Relaxed surfaces of AsSeCu3Te3 (R3m)

Miller indices refer to the conventional cell with roughly a = 8.3 Å, c = 10.1 Å. A slab's termination, or an adsorbate's site, needn't be the most stable one. Unless it was free, the lattice is the bulk crystal's, which may come from another functional.

A (0001) slab (3 As, 9 Cu, 3 Se and 9 Te atoms), relaxed in RPBE with the first 8 atoms held:
24
Lattice="8.4529 0 0 4.2265 7.3204 0 0 0 22.2785" pbc="T T F"
Te 8.453 2.524 10.627
Te 6.412 6.058 10.627
Te 10.493 6.058 10.627
Se 4.226 2.44 10.891
Cu 4.226 0.104 11.507
Cu 2.203 3.608 11.507
Cu 6.25 3.608 11.507
As 0 0 11.652
Te 2.104 1.215 7.166
Te 6.349 1.215 7.166
Te 4.226 4.891 7.166
Se 8.453 4.88 7.639
Cu 8.453 2.523 7.992
Cu 6.411 6.059 7.992
Cu 10.495 6.059 7.992
As 4.226 2.44 8.283
Te 4.226 0.023 14.157
Te 2.133 3.649 14.157
Te 6.32 3.649 14.157
Se 0 0 14.618
Cu 2.015 1.163 14.664
Cu 6.438 1.163 14.664
Cu 4.226 4.994 14.664
As 8.453 4.88 15.253

A (0001) slab with O added as an adsorbate (3 As, 9 Cu, 1 O, 3 Se and 9 Te atoms), relaxed in RPBE with the first 16 atoms held:
25
Lattice="8.4529 0 0 4.2265 7.3204 0 0 0 22.2785" pbc="T T F"
Te 2.104 1.215 5.916
Te 6.349 1.215 5.916
Te 4.226 4.891 5.916
Se 8.453 4.88 6.389
Cu 8.453 2.523 6.742
Cu 6.411 6.059 6.742
Cu 10.495 6.059 6.742
As 4.226 2.44 7.033
Te 8.453 2.524 9.377
Te 6.412 6.058 9.377
Te 10.493 6.058 9.377
Se 4.226 2.44 9.641
Cu 4.226 0.104 10.257
Cu 2.203 3.608 10.257
Cu 6.25 3.608 10.257
As 0 0 10.402
Te 4.226 0.128 12.888
Te 2.225 3.596 12.888
Te 6.228 3.596 12.888
Se 0 0 13.334
Cu 2.01 1.16 13.447
Cu 6.443 1.16 13.447
Cu 4.226 5 13.447
As 8.453 4.88 13.94
O 8.453 4.88 15.587

A (0001) slab with O added as an adsorbate (3 As, 9 Cu, 1 O, 3 Se and 9 Te atoms), relaxed in RPBE with the first 16 atoms held:
25
Lattice="8.4529 0 0 4.2265 7.3204 0 0 0 22.2785" pbc="T T F"
Te 2.104 1.215 5.916
Te 6.349 1.215 5.916
Te 4.226 4.891 5.916
Se 8.453 4.88 6.389
Cu 8.453 2.523 6.742
Cu 6.411 6.059 6.742
Cu 10.495 6.059 6.742
As 4.226 2.44 7.033
Te 8.453 2.524 9.377
Te 6.412 6.058 9.377
Te 10.493 6.058 9.377
Se 4.226 2.44 9.641
Cu 4.226 0.104 10.257
Cu 2.203 3.608 10.257
Cu 6.25 3.608 10.257
As 0 0 10.402
Te 4.393 0.174 12.824
Te 2.042 3.405 12.886
Te 6.348 3.867 12.947
Se 12.607 7.282 13.038
Cu 4.027 4.907 13.158
Cu 6.542 1.389 13.295
Cu 2.079 0.997 13.761
As 7.716 5.672 14.662
O 6.525 6.832 15.116
